Relaxed point defects in InAl3N4 (P-43m)

Each is one defect in a periodic cell, named by the atoms that it adds and removes. Nearby atoms may have rearranged, and its site needn't be the most stable one. Unless it was free, the lattice is the bulk crystal's, which may come from another functional.

One interstitial N atom (Al27In9N37, charge -1), loosely relaxed in r2SCAN:
73
Lattice="0 -4.5233 -9.0466 -9.0466 0 4.5233 -4.5233 9.0466 0" pbc="T T T"
N -3.341 1.295 -7.83
N -5.745 3.353 -7.822
Al -4.487 -2.219 -6.819
Al -2.321 0.103 -6.759
Al -4.535 2.312 -6.78
Al -6.798 4.556 -6.776
N -5.688 -3.267 -5.849
N -7.796 -1.151 -5.847
N -3.323 -1.167 -5.721
N -5.743 1.258 -5.746
N -7.838 3.332 -5.731
N -3.301 3.285 -5.696
N -5.802 5.779 -5.694
Al -6.804 -2.269 -4.581
Al -2.318 -2.236 -4.486
In -9.023 -0.05 -4.528
In -4.576 0.016 -4.503
Al -11.29 2.282 -4.529
Al -6.801 2.275 -4.52
Al -2.268 2.26 -4.475
In -4.536 4.542 -4.536
In -9.125 4.552 -4.521
N -8.348 -2.703 -3.569
N -11.781 5.235 -3.578
N -5.753 -1.235 -3.295
N -1.25 -1.211 -3.287
N -10.406 -1.071 -3.294
N -7.795 1.175 -3.304
N -3.336 1.222 -3.296
N -10.147 3.175 -3.29
N -5.755 3.32 -3.303
N -7.867 5.739 -3.29
Al -2.288 0.017 -2.256
Al -4.54 2.272 -2.259
Al -6.799 4.535 -2.262
Al -9.083 6.773 -2.25
Al -4.529 6.792 -2.273
Al -9.236 -2.078 -2.167
Al -6.791 -0.04 -2.25
Al -8.978 2.204 -2.24
Al -11.148 4.355 -2.171
N -1.241 1.239 -1.265
N -3.322 -1.208 -1.221
N -10.262 1.243 -1.176
N -5.746 1.216 -1.211
N -7.806 3.304 -1.199
N -3.313 3.322 -1.235
N -10.254 5.722 -1.159
N -5.753 5.765 -1.228
N -7.859 -1.197 -1.149
In -4.518 0.012 0.014
Al -6.76 2.276 0.015
Al -2.246 2.295 -0.007
In -9.007 4.523 0.043
In -4.5 4.569 -0.022
Al -11.317 6.778 0.019
Al -6.782 6.823 -0.008
In -9.062 0.029 0.066
N -7.816 1.242 1.226
N -3.279 1.244 1.199
N -10.266 3.318 1.226
N -5.706 3.349 1.192
N -12.369 5.735 1.218
N -7.805 5.789 1.207
N -10.257 7.828 1.216
Al -6.757 4.572 2.227
Al -6.768 0.012 2.253
Al -9.035 2.287 2.262
Al -11.305 4.537 2.26
Al -9.039 6.798 2.269
N -10.252 5.74 3.298
N -12.348 7.815 3.253
In -9.051 0.01 4.491

One interstitial N atom (Al27In9N37, charge -3), loosely relaxed in r2SCAN:
73
Lattice="0 -4.5233 -9.0466 -9.0466 0 4.5233 -4.5233 9.0466 0" pbc="T T T"
N -3.292 1.312 -7.85
N -5.765 3.296 -7.839
Al -4.379 -2.142 -6.889
Al -2.243 0.128 -6.787
Al -4.536 2.268 -6.809
Al -6.795 4.529 -6.803
N -5.48 -3.125 -5.922
N -3.255 -1.111 -5.769
N -5.746 1.207 -5.757
N -7.815 3.284 -5.759
N -3.293 3.283 -5.804
N -7.809 -1.244 -5.736
N -5.846 5.76 -5.701
In -4.541 4.485 -4.634
Al -6.784 -2.512 -4.523
Al -2.356 -2.248 -4.531
In -9.032 0.013 -4.537
In -4.573 -0.041 -4.522
Al -6.791 2.236 -4.532
Al -11.304 2.516 -4.533
In -13.536 4.522 -4.538
N -11.313 4.522 -4.524
In -9.09 4.504 -4.535
N -5.743 -1.291 -3.296
N -1.33 -1.233 -3.336
N -10.33 -1.116 -3.311
N -7.743 1.136 -3.293
N -3.335 1.222 -3.318
N -5.751 3.29 -3.326
N -7.849 5.721 -3.29
N -8.084 -3.124 -3.123
N -10.013 3.115 -3.124
Al -11.311 4.518 -2.513
Al -4.67 6.681 -2.375
Al -2.289 0.007 -2.258
Al -4.533 2.262 -2.264
Al -6.826 4.469 -2.272
Al -9.052 6.759 -2.252
Al -9.187 -2.139 -2.164
Al -6.761 -0.076 -2.24
Al -8.908 2.141 -2.154
N -1.221 1.235 -1.256
N -5.829 5.688 -1.251
N -3.324 -1.213 -1.201
N -5.719 1.194 -1.199
N -3.307 3.329 -1.245
N -10.289 5.736 -1.248
N -7.862 -1.167 -1.13
N -10.209 1.188 -1.123
N -7.752 3.25 -1.146
In -9.066 4.501 -0.061
Al -11.307 2.27 -0.017
Al -2.222 2.299 -0.042
In -4.471 4.631 -0.05
Al -11.331 6.771 0.006
Al -6.797 6.77 -0.009
In -4.537 -0.011 0.071
Al -6.718 2.248 0.07
In -9.022 0.004 0.162
N -3.223 1.243 1.146
N -12.405 5.672 1.139
N -10.269 3.317 1.214
N -5.664 3.384 1.161
N -7.84 5.71 1.202
N -7.776 1.237 1.303
N -10.28 7.808 1.262
Al -6.771 4.491 2.249
Al -11.317 4.561 2.243
Al -9.03 2.278 2.267
Al -9.046 6.768 2.26
Al -6.776 -0.004 2.517
N -12.595 7.647 3.101
N -10.276 5.775 3.302

One interstitial N atom (Al27In9N37, charge +2, atomic moments summing to 0.7 μB), loosely relaxed in r2SCAN:
73
Lattice="0 -4.5233 -9.0466 -9.0466 0 4.5233 -4.5233 9.0466 0" pbc="T T T"
N -3.297 1.252 -7.819
N -5.73 3.318 -7.785
Al -4.455 -2.231 -6.823
Al -2.27 0.062 -6.76
Al -4.499 2.259 -6.754
Al -6.796 4.544 -6.756
N -5.677 -3.289 -5.786
N -7.806 -1.103 -5.841
N -3.289 -1.189 -5.719
N -5.732 1.245 -5.734
N -7.826 3.322 -5.725
N -5.777 5.76 -5.684
N -3.294 3.208 -5.625
Al -6.581 -2.015 -4.826
Al -2.287 -2.238 -4.464
In -9.03 0.019 -4.528
In -4.49 0.06 -4.515
Al -11.276 2.251 -4.51
Al -6.778 2.278 -4.51
In -9.039 4.536 -4.502
In -4.518 4.521 -4.502
Al -2.232 2.217 -4.432
N -7.873 -2.759 -3.623
N -10.293 -1.161 -3.292
N -5.744 -1.227 -3.328
N -1.203 -1.206 -3.271
N -7.8 1.203 -3.302
N -10.208 3.258 -3.284
N -5.737 3.31 -3.286
N -7.834 5.745 -3.275
N -3.299 1.21 -3.241
N -12.422 5.403 -2.798
Al -9.042 6.777 -2.254
Al -4.5 6.768 -2.276
Al -6.778 0.008 -2.25
Al -2.27 -0.005 -2.248
Al -8.978 2.222 -2.236
Al -4.524 2.277 -2.23
Al -6.768 4.531 -2.245
Al -9.241 -2.075 -2.076
Al -11.118 4.223 -2.016
N -7.835 -1.211 -1.2
N -3.305 -1.214 -1.211
N -10.237 1.229 -1.181
N -5.736 1.217 -1.21
N -1.191 1.259 -1.208
N -7.805 3.311 -1.2
N -3.288 3.319 -1.211
N -10.272 5.708 -1.217
N -5.723 5.768 -1.212
In -4.652 8.892 -0.146
In -4.514 0.011 0.01
Al -6.748 2.276 0.013
Al -2.259 2.293 0.009
In -8.999 4.518 0.046
In -4.495 4.55 -0.004
Al -11.306 6.784 0.017
Al -6.792 6.789 -0.011
In -9.023 0.032 0.06
N -7.794 1.243 1.239
N -3.27 1.226 1.209
N -10.245 3.311 1.244
N -5.706 3.336 1.221
N -12.336 5.741 1.219
N -7.822 5.8 1.204
N -10.259 7.833 1.215
Al -6.748 0.018 2.246
Al -6.748 4.608 2.205
Al -9.005 2.295 2.255
Al -11.293 4.534 2.274
Al -9.043 6.813 2.271
N -10.251 5.754 3.307
N -12.296 7.84 3.31

One interstitial N atom (Al27In9N37, charge -2, atomic moments summing to 0.8 μB), loosely relaxed in r2SCAN:
73
Lattice="0 -4.5233 -9.0466 -9.0466 0 4.5233 -4.5233 9.0466 0" pbc="T T T"
N -3.29 1.307 -7.849
N -5.77 3.295 -7.839
Al -4.376 -2.158 -6.875
Al -2.243 0.116 -6.789
Al -4.536 2.268 -6.809
Al -6.795 4.528 -6.802
N -5.498 -3.153 -5.901
N -3.254 -1.122 -5.764
N -5.742 1.208 -5.76
N -7.813 3.285 -5.756
N -3.296 3.292 -5.801
N -7.809 -1.249 -5.736
N -5.836 5.754 -5.706
In -4.534 4.495 -4.614
Al -6.784 -2.472 -4.524
Al -2.336 -2.244 -4.529
In -9.033 0.01 -4.538
In -4.567 -0.038 -4.523
Al -6.783 2.233 -4.533
Al -11.301 2.478 -4.53
N -11.307 4.523 -4.521
In -9.05 4.508 -4.533
N -5.744 -1.292 -3.301
N -1.317 -1.224 -3.33
N -10.327 -1.127 -3.314
N -7.749 1.144 -3.298
N -3.333 1.226 -3.323
N -5.751 3.293 -3.328
N -7.838 5.723 -3.292
N -8.071 -3.152 -3.154
N -10.029 3.144 -3.147
Al -11.313 4.521 -2.471
Al -4.668 6.701 -2.355
Al -2.294 0.01 -2.264
Al -4.534 2.263 -2.268
Al -6.811 4.476 -2.264
Al -9.05 6.76 -2.253
Al -9.191 -2.157 -2.18
Al -6.765 -0.072 -2.246
Al -8.902 2.158 -2.169
N -1.229 1.235 -1.253
N -7.864 -1.187 -1.154
N -3.323 -1.215 -1.206
N -5.723 1.193 -1.207
N -7.754 3.259 -1.151
N -3.311 3.329 -1.245
N -10.29 5.736 -1.248
N -5.819 5.698 -1.24
N -10.21 1.207 -1.148
In -9.066 4.504 -0.053
In -0.009 0 -0.014
Al -11.307 2.276 -0.018
Al -2.235 2.301 -0.04
In -4.48 4.614 -0.037
Al -11.333 6.77 0.006
Al -6.806 6.766 -0.007
In -9.025 0.004 0.13
In -4.539 -0.013 0.061
Al -6.722 2.244 0.062
N -3.23 1.237 1.151
N -10.269 3.316 1.217
N -5.668 3.359 1.18
N -12.406 5.694 1.164
N -7.841 5.71 1.21
N -7.782 1.229 1.295
N -10.283 7.808 1.26
Al -11.317 4.559 2.247
Al -9.035 2.275 2.266
Al -6.77 4.49 2.252
Al -9.047 6.766 2.261
Al -6.774 -0.006 2.476
N -12.577 7.675 3.137
N -10.278 5.776 3.308

One interstitial Al atom (Al28In9N36, charge +3), loosely relaxed in r2SCAN:
73
Lattice="0 -4.5233 -9.0466 -9.0466 0 4.5233 -4.5233 9.0466 0" pbc="T T T"
N -3.319 1.229 -7.835
N -5.73 3.312 -7.808
Al -4.494 -2.254 -6.814
Al -2.29 0.026 -6.792
Al -4.546 2.236 -6.788
Al -6.807 4.507 -6.788
N -5.707 -3.321 -5.785
N -7.858 -1.187 -5.795
N -3.304 -1.22 -5.732
N -5.76 1.208 -5.734
N -7.827 3.305 -5.742
N -3.336 3.251 -5.712
N -5.778 5.714 -5.722
Al -6.788 -2.257 -4.769
In -4.499 0.03 -4.553
Al -11.316 2.232 -4.551
Al -2.26 -2.26 -4.521
In -9.059 0.01 -4.536
Al -2.264 2.237 -4.504
Al -6.781 2.285 -4.54
In -9.038 4.514 -4.533
In -4.536 4.509 -4.513
N -7.81 -3.284 -3.3
N -10.315 -1.185 -3.333
N -5.749 -1.231 -3.277
N -1.213 -1.224 -3.306
N -3.309 1.199 -3.289
N -7.849 1.253 -3.334
N -10.248 3.26 -3.338
N -5.733 3.286 -3.303
N -7.789 5.708 -3.321
Al -9.29 -2.252 -2.265
Al -6.785 -2.263 -2.262
Al -2.236 0.02 -2.257
Al -6.773 0.242 -2.261
Al -9.047 2.259 -2.259
Al -4.5 2.282 -2.259
Al -11.315 4.276 -2.261
Al -6.756 4.496 -2.253
Al -8.802 6.788 -2.253
Al -4.548 6.779 -2.234
N -7.818 -1.237 -1.235
N -3.249 -1.188 -1.186
N -10.263 1.213 -1.225
N -1.199 1.237 -1.216
N -5.713 1.267 -1.184
N -7.836 3.305 -1.22
N -3.305 3.305 -1.218
N -5.754 5.738 -1.208
N -10.287 5.751 -1.231
In -9.076 0.028 0.027
In -4.512 0.01 0.01
Al -6.778 2.289 0.025
Al -2.282 2.263 -0.022
In -9.018 4.496 0.03
In -4.524 4.519 -0.002
Al -6.759 6.781 0.024
In -4.556 9.017 -0.025
Al -11.311 6.774 0.243
N -7.824 1.215 1.212
N -3.288 1.217 1.209
N -10.282 3.307 1.202
N -5.738 3.315 1.233
N -7.838 5.759 1.205
N -12.387 5.712 1.266
N -10.237 7.847 1.255
Al -9.064 2.266 2.237
Al -6.781 4.547 2.237
Al -6.787 0.002 2.26
Al -11.309 4.5 2.283
Al -9.029 6.781 2.284
N -10.266 5.734 3.287
N -12.349 7.838 3.306

One interstitial Al atom (Al28In9N36, charge +2, atomic moments summing to 0.6 μB), loosely relaxed in r2SCAN:
73
Lattice="0 -4.5233 -9.0466 -9.0466 0 4.5233 -4.5233 9.0466 0" pbc="T T T"
N -3.319 1.23 -7.834
N -5.731 3.31 -7.809
Al -4.494 -2.255 -6.815
Al -2.292 0.027 -6.79
Al -4.546 2.235 -6.787
Al -6.811 4.506 -6.791
N -5.707 -3.32 -5.79
N -7.857 -1.185 -5.803
N -3.304 -1.221 -5.737
N -5.759 1.209 -5.736
N -3.336 3.241 -5.712
N -7.828 3.304 -5.743
N -5.788 5.716 -5.726
Al -6.791 -2.256 -4.772
Al -11.317 2.23 -4.551
Al -2.262 -2.258 -4.523
In -9.05 0.007 -4.529
In -4.499 0.028 -4.547
Al -2.266 2.236 -4.503
Al -6.778 2.288 -4.542
In -9.04 4.516 -4.53
In -4.528 4.519 -4.523
N -7.815 -3.285 -3.298
N -10.321 -1.185 -3.333
N -5.751 -1.233 -3.279
N -1.216 -1.224 -3.304
N -3.306 1.203 -3.284
N -7.846 1.264 -3.335
N -10.249 3.258 -3.337
N -5.729 3.291 -3.307
N -7.782 5.707 -3.321
Al -9.289 -2.256 -2.268
Al -6.788 -2.264 -2.262
Al -2.238 0.019 -2.256
Al -6.78 0.245 -2.255
Al -9.047 2.259 -2.256
Al -4.499 2.284 -2.262
Al -11.322 4.276 -2.261
Al -6.755 4.495 -2.254
Al -8.798 6.782 -2.248
Al -4.55 6.777 -2.234
N -7.815 -1.234 -1.235
N -3.245 -1.188 -1.185
N -10.267 1.216 -1.224
N -1.203 1.238 -1.219
N -5.711 1.274 -1.185
N -7.831 3.3 -1.221
N -3.302 3.302 -1.22
N -5.755 5.737 -1.206
N -10.285 5.752 -1.232
In -9.069 0.025 0.024
In -4.516 0.005 0.008
Al -6.779 2.289 0.027
Al -2.284 2.261 -0.023
In -9.015 4.501 0.027
In -4.518 4.519 -0.006
Al -6.761 6.781 0.024
In -4.552 9.02 -0.026
Al -11.317 6.774 0.243
N -7.823 1.219 1.218
N -3.29 1.217 1.208
N -10.281 3.307 1.202
N -5.735 3.318 1.231
N -7.833 5.762 1.211
N -12.386 5.71 1.277
N -10.238 7.844 1.261
Al -9.064 2.267 2.237
Al -6.781 4.548 2.238
Al -6.791 0 2.262
Al -11.307 4.5 2.285
Al -9.029 6.778 2.287
N -10.263 5.731 3.29
N -12.35 7.831 3.302

One interstitial In atom (Al27In10N36, charge +3), loosely relaxed in r2SCAN:
73
Lattice="0 -4.5233 -9.0466 -9.0466 0 4.5233 -4.5233 9.0466 0" pbc="T T T"
N -3.331 1.167 -7.806
N -5.776 3.242 -7.786
Al -4.466 -2.234 -6.817
Al -2.26 -0.018 -6.767
Al -4.524 2.234 -6.766
Al -6.786 4.512 -6.785
N -5.702 -3.278 -5.759
N -7.845 -1.181 -5.774
N -7.793 3.235 -5.782
N -3.292 -1.228 -5.729
N -5.734 1.192 -5.747
N -3.339 3.278 -5.696
N -5.764 5.733 -5.735
Al -2.233 -2.224 -4.513
Al -6.773 -1.988 -4.526
In -9.053 -0.002 -4.516
In -4.493 0.013 -4.531
Al -11.324 1.984 -4.536
Al -6.754 2.206 -4.522
Al -2.265 2.241 -4.506
In -11.307 4.523 -4.524
In -8.686 4.513 -4.496
In -4.564 4.521 -4.494
N -7.87 -3.284 -3.289
N -10.279 -1.217 -3.311
N -5.715 -1.175 -3.269
N -1.21 -1.191 -3.302
N -7.826 1.205 -3.307
N -3.322 1.229 -3.309
N -10.24 3.276 -3.278
N -5.774 3.297 -3.304
N -7.77 5.802 -3.242
Al -2.293 0.015 -2.303
Al -4.537 2.266 -2.269
Al -4.566 6.76 -2.296
Al -9.1 -2.236 -2.232
Al -4.512 -2.235 -2.234
Al -6.784 0.021 -2.232
Al -9 2.227 -2.229
Al -6.754 4.523 -2.223
Al -11.31 4.512 -1.988
N -1.274 1.292 -1.284
N -7.835 -1.225 -1.227
N -3.275 -1.207 -1.215
N -10.278 1.231 -1.236
N -5.743 1.23 -1.212
N -7.822 3.316 -1.225
N -3.329 3.324 -1.237
N -5.734 5.75 -1.205
N -10.241 5.762 -1.186
In -9.071 0.004 -0.035
In -4.492 0.018 -0.035
In -0.365 0.005 -0.021
Al -6.775 2.283 -0.022
Al -2.297 2.314 -0.019
In -9.027 4.507 0.017
In -4.558 4.496 -0.003
Al -6.812 6.749 -0.002
Al -11.322 6.787 -0.006
N -7.854 1.25 1.165
N -3.281 1.212 1.207
N -10.276 3.301 1.196
N -5.744 3.283 1.233
N -7.831 5.73 1.212
N -12.362 5.75 1.21
N -10.239 7.814 1.172
Al -6.779 0.015 1.983
Al -9.053 2.288 2.23
Al -11.328 4.498 2.22
Al -6.775 4.539 2.238
Al -9.05 6.759 2.234
N -10.26 5.697 3.261
N -12.384 7.813 3.277

One interstitial In atom (Al27In10N36, charge +1), loosely relaxed in r2SCAN:
73
Lattice="0 -4.5233 -9.0466 -9.0466 0 4.5233 -4.5233 9.0466 0" pbc="T T T"
N -1.654 -0.949 -8.086
N -3.361 1.378 -7.868
N -5.735 3.32 -7.834
Al -4.503 -2.239 -6.833
Al -1.859 -2.248 -6.782
Al -6.729 0.007 -6.787
Al -2.308 0.272 -6.842
Al -4.525 2.323 -6.778
Al -6.875 4.288 -6.731
N -5.583 -3.318 -5.818
N -3.164 -1.226 -5.777
N -7.761 -1.227 -5.727
N -5.679 1.21 -5.744
N -7.858 3.138 -5.687
N -3.272 3.328 -5.732
N -6.214 5.492 -5.481
Al -6.599 -2.274 -4.627
Al -11.258 2.284 -4.566
In -4.535 4.569 -4.552
In -8.994 -4.498 -4.504
In -9.029 -0.036 -4.505
In -4.446 0.011 -4.54
Al -6.75 2.205 -4.502
In -8.979 4.494 -4.513
Al -2.341 -2.312 -4.264
N -7.373 -3.548 -3.54
N -5.66 -1.207 -3.321
N -1.182 -1.219 -3.285
N -7.756 1.141 -3.275
N -3.247 1.215 -3.322
N -10.131 3.187 -3.315
N -5.733 3.297 -3.338
N -7.901 5.698 -3.149
Al -2.216 0.008 -2.258
Al -4.494 2.298 -2.339
Al -11.131 4.394 -2.267
Al -4.472 6.796 -2.252
In -8.44 -2.271 -2.244
Al -6.586 0.095 -2.236
Al -8.939 2.214 -2.25
Al -6.747 4.49 -2.234
Al -9.062 6.784 -2.186
N -3.341 3.365 -1.376
N -3.266 -1.198 -1.204
N -10.209 1.24 -1.204
N -1.16 1.234 -1.243
N -5.584 1.308 -1.191
N -7.756 3.262 -1.202
N -10.246 5.713 -1.164
N -5.699 5.742 -1.237
N -7.369 -0.979 -0.972
Al -2.312 2.329 -0.259
In -8.986 -0.023 -0.007
In -4.47 0.006 0.019
Al -11.254 2.286 0.018
Al -6.709 2.263 0.014
In -8.97 4.489 -0.003
In -4.446 4.55 -0.024
Al -6.743 6.77 -0.02
Al -11.141 6.797 0.127
N -7.76 1.224 1.224
N -3.151 1.269 1.223
N -10.205 3.304 1.224
N -5.667 3.336 1.212
N -7.767 5.72 1.206
N -12.328 5.774 1.185
N -10.113 7.839 1.313
Al -8.969 2.263 2.246
Al -11.275 4.542 2.206
Al -6.715 0.002 2.261
Al -9.008 6.694 2.288
N -10.247 5.7 3.288
N -12.31 7.848 3.279

One interstitial In atom (Al27In10N36, charge +2, atomic moments summing to 0.7 μB), relaxed in r2SCAN:
73
Lattice="0 -4.5233 -9.0466 -9.0466 0 4.5233 -4.5233 9.0466 0" pbc="T T T"
N -3.328 1.325 -7.872
N -5.715 3.296 -7.845
Al -2.027 -2.257 -6.777
Al -4.58 -2.243 -6.827
Al -6.737 0.017 -6.791
Al -2.264 0.262 -6.827
Al -4.503 2.295 -6.786
Al -6.827 4.276 -6.745
N -5.623 -3.326 -5.792
N -3.195 -1.228 -5.773
N -7.758 -1.223 -5.732
N -5.679 1.213 -5.746
N -7.837 3.175 -5.69
N -3.263 3.311 -5.743
N -6.061 5.547 -5.545
Al -6.632 -2.269 -4.607
Al -11.254 2.279 -4.564
In -8.981 0.012 -4.538
In -4.464 0.016 -4.525
Al -6.735 2.22 -4.5
In -13.528 4.512 -4.54
In -8.99 4.495 -4.515
In -4.48 4.525 -4.519
Al -2.297 -2.306 -4.262
N -7.473 -3.52 -3.514
N -10.519 -1.035 -3.48
N -5.676 -1.212 -3.315
N -1.17 -1.216 -3.278
N -7.753 1.168 -3.276
N -3.246 1.216 -3.319
N -10.151 3.212 -3.316
N -5.716 3.301 -3.326
N -7.877 5.699 -3.187
Al -2.218 0.006 -2.26
Al -8.945 2.237 -2.252
Al -4.481 2.293 -2.315
Al -11.154 4.412 -2.266
Al -4.464 6.786 -2.252
In -8.52 -2.264 -2.236
Al -6.608 0.091 -2.239
Al -6.744 4.491 -2.236
Al -9.052 6.781 -2.204
N -1.152 1.224 -1.252
N -3.313 3.362 -1.331
N -3.264 -1.203 -1.212
N -10.2 1.249 -1.2
N -5.601 1.296 -1.191
N -7.763 3.277 -1.206
N -10.247 5.721 -1.182
N -5.7 5.741 -1.242
N -7.452 -0.994 -0.994
Al -2.266 2.315 -0.254
In -8.998 0.012 0.026
In -4.474 -0.003 0.005
Al -11.25 2.285 0.02
Al -6.724 2.266 0.005
In -8.98 4.5 -0.004
In -4.47 4.547 -0.025
Al -6.746 6.764 -0.026
Al -11.156 6.794 0.108
N -7.756 1.23 1.23
N -3.183 1.262 1.224
N -10.205 3.307 1.227
N -5.694 3.34 1.204
N -7.774 5.732 1.206
N -12.314 5.769 1.194
N -10.131 7.842 1.293
Al -8.965 2.27 2.245
Al -11.26 4.545 2.218
Al -6.725 -0.004 2.259
Al -9.003 6.719 2.279
N -10.235 5.712 3.293
N -12.301 7.832 3.278

N in place of one Al atom (Al26In9N37, charge +2), loosely relaxed in r2SCAN:
72
Lattice="0 -4.5233 -9.0466 -9.0466 0 4.5233 -4.5233 9.0466 0" pbc="T T T"
N -3.272 1.148 -7.816
N -5.742 3.257 -7.842
Al -6.833 4.449 -6.885
Al -4.574 -2.271 -6.774
Al -4.525 2.212 -6.782
Al -2.267 -0.023 -6.704
N -1.029 -3.177 -6.017
N -7.878 -1.205 -5.753
N -5.817 -3.289 -5.681
N -3.323 -1.241 -5.749
N -5.763 1.207 -5.745
N -7.815 3.334 -5.732
N -3.335 3.275 -5.738
In -4.486 4.566 -4.561
Al -6.842 -2.163 -4.534
Al -2.262 -2.193 -4.537
In -9.029 -0.032 -4.468
In -4.558 -0.005 -4.521
Al -11.314 2.245 -4.499
Al -2.267 2.243 -4.519
Al -6.778 2.274 -4.526
In -9.072 4.535 -4.518
N -7.795 5.753 -3.363
N -5.783 -1.226 -3.304
N -1.207 -1.229 -3.324
N -7.846 1.244 -3.301
N -3.315 1.201 -3.315
N -5.719 3.349 -3.346
N -10.331 3.357 -3.29
N -10.086 -1.502 -3.169
N -8.239 -3.134 -3.13
N -9.32 -2.493 -2.484
Al -4.539 -2.27 -2.288
Al -2.285 -0.03 -2.292
Al -9.067 2.287 -2.256
Al -4.508 2.279 -2.278
Al -6.78 4.532 -2.28
Al -4.528 6.772 -2.265
Al -6.785 0.037 -2.242
Al -11.353 4.511 -2.168
N -3.325 -1.233 -1.232
N -10.266 1.206 -1.225
N -1.229 1.188 -1.245
N -5.725 1.273 -1.237
N -7.837 3.326 -1.236
N -3.274 3.299 -1.194
N -10.294 5.747 -1.24
N -5.74 5.734 -1.224
N -7.689 -1.11 -1.116
Al -2.315 2.148 -0.055
In -9.018 -0.011 -0.02
In -4.588 -0.029 -0.031
Al -6.8 2.273 -0.009
In -9.065 4.523 -0.009
In -4.543 4.5 0.003
Al -6.814 6.749 -0.024
Al -11.294 6.813 0.022
In -4.59 8.989 -0.045
N -7.834 1.229 1.224
N -3.338 1.194 1.219
N -10.284 3.301 1.208
N -5.763 3.298 1.229
N -12.341 5.748 1.226
N -7.851 5.741 1.215
N -10.254 7.825 1.279
Al -9.064 2.259 2.234
Al -6.805 0.008 2.272
Al -11.293 4.518 2.274
Al -6.808 4.524 2.251
Al -9.042 6.775 2.287
N -12.354 7.822 3.33
N -10.256 5.713 3.36

N in place of one Al atom (Al26In9N37, charge -2), loosely relaxed in r2SCAN:
72
Lattice="0 -4.5233 -9.0466 -9.0466 0 4.5233 -4.5233 9.0466 0" pbc="T T T"
N -3.316 1.22 -7.814
N -5.75 3.317 -7.848
N -1.423 -1.337 -7.722
Al -6.857 4.52 -6.864
Al -4.558 -2.269 -6.82
Al -6.783 -0.011 -6.769
Al -4.524 2.285 -6.796
Al -2.322 -0.024 -6.705
N -0.89 -1.853 -6.386
N -1.428 -3.183 -5.872
N -5.722 -3.325 -5.801
N -5.749 1.246 -5.757
N -3.289 3.314 -5.754
N -7.816 -1.237 -5.728
N -3.457 -1.186 -5.734
N -7.797 3.313 -5.727
In -4.525 4.695 -4.713
Al -2.337 -2.177 -4.56
In -8.986 -4.474 -4.472
Al -6.739 -2.3 -4.528
In -4.557 0.06 -4.5
Al -11.288 2.233 -4.515
Al -6.768 2.281 -4.527
In -9.067 4.529 -4.537
In -9.047 -0.181 -4.365
N -7.595 -3.44 -3.421
N -5.689 3.385 -3.393
N -5.703 -1.212 -3.326
N -1.227 -1.228 -3.316
N -7.792 1.186 -3.313
N -3.273 1.243 -3.319
N -10.203 3.237 -3.313
N -7.836 5.751 -3.321
Al -6.681 0.034 -2.255
Al -2.248 -0.005 -2.27
Al -9.015 2.222 -2.27
Al -4.472 2.342 -2.312
Al -11.246 4.506 -2.292
Al -6.768 4.536 -2.305
Al -9.056 6.775 -2.266
Al -4.52 6.782 -2.276
N -5.65 1.338 -1.271
N -7.795 3.291 -1.256
N -3.313 -1.218 -1.225
N -10.255 1.208 -1.225
N -1.214 1.2 -1.218
N -3.27 3.33 -1.221
N -10.201 5.692 -1.197
N -5.742 5.738 -1.229
N -7.339 -0.986 -0.967
In -9.014 -0.175 -0.163
In -4.643 -0.05 -0.042
Al -6.781 2.236 -0.022
Al -2.319 2.189 -0.022
Al -11.277 2.269 -0.015
In -8.988 4.486 0.002
In -4.52 4.522 0.002
Al -11.197 6.769 0.049
Al -6.783 6.791 -0.012
N -7.84 1.191 1.194
N -3.391 1.18 1.156
N -10.238 3.295 1.218
N -5.764 3.313 1.199
N -12.337 5.729 1.2
N -7.799 5.728 1.226
N -10.175 7.762 1.342
Al -6.787 -0.034 2.246
Al -9.022 2.225 2.25
Al -11.272 4.519 2.261
Al -8.993 6.729 2.338
N -12.352 7.785 3.299
N -10.212 5.653 3.378

N in place of one Al atom (Al26In9N37, charge -4), loosely relaxed in r2SCAN:
72
Lattice="0 -4.5233 -9.0466 -9.0466 0 4.5233 -4.5233 9.0466 0" pbc="T T T"
N -1.804 -1.066 -8.209
N -3.318 1.32 -7.786
N -5.759 3.291 -7.832
Al -4.448 -2.277 -6.825
Al -6.761 -0.027 -6.764
Al -2.193 0.055 -6.76
Al -4.526 2.305 -6.764
Al -6.852 4.468 -6.79
N -5.667 -3.314 -5.8
N -7.81 -1.246 -5.721
N -3.318 -1.197 -5.735
N -5.73 1.224 -5.74
N -7.849 3.217 -5.728
N -3.304 3.327 -5.701
N -6.038 5.554 -5.63
Al -2.292 -2.293 -4.553
In -4.546 4.652 -4.62
Al -6.727 -2.312 -4.53
In -4.514 -0.002 -4.534
Al -11.281 2.264 -4.508
Al -6.767 2.274 -4.516
In -9.024 4.504 -4.532
In -9.02 -4.465 -4.433
In -9.037 -0.126 -4.374
N -7.548 -3.488 -3.445
N -1.213 -1.257 -3.338
N -5.703 -1.226 -3.319
N -7.74 1.24 -3.297
N -3.303 1.205 -3.3
N -10.182 3.239 -3.292
N -5.72 3.33 -3.342
N -7.864 5.727 -3.253
N -9.693 -0.947 -2.543
Al -2.25 -0.054 -2.296
Al -6.734 0.002 -2.255
Al -4.551 2.282 -2.318
Al -11.25 4.48 -2.264
Al -6.753 4.519 -2.27
Al -4.506 6.785 -2.261
Al -8.993 2.222 -2.241
Al -9.074 6.75 -2.242
N -1.222 1.148 -1.255
N -3.375 3.288 -1.318
N -3.31 -1.251 -1.221
N -5.68 1.275 -1.236
N -7.769 3.294 -1.205
N -10.22 5.677 -1.161
N -5.71 5.728 -1.204
N -10.253 1.362 -1.111
N -7.375 -1.027 -0.949
In -9.057 -0.162 -0.227
Al -2.405 2.122 -0.132
In -4.644 -0.093 -0.03
Al -6.756 2.227 0.011
In -9.004 4.457 0.023
In -4.416 4.517 0.043
Al -6.769 6.764 0.001
Al -11.307 2.306 0.061
Al -11.231 6.749 0.08
N -3.37 1.1 1.147
N -7.834 1.191 1.208
N -5.705 3.307 1.221
N -12.336 5.719 1.241
N -7.799 5.702 1.231
N -10.246 3.312 1.285
N -10.197 7.751 1.341
Al -6.776 -0.023 2.257
Al -9.025 2.215 2.267
Al -11.296 4.51 2.315
Al -9.026 6.704 2.329
N -12.357 7.818 3.311
N -10.239 5.696 3.359
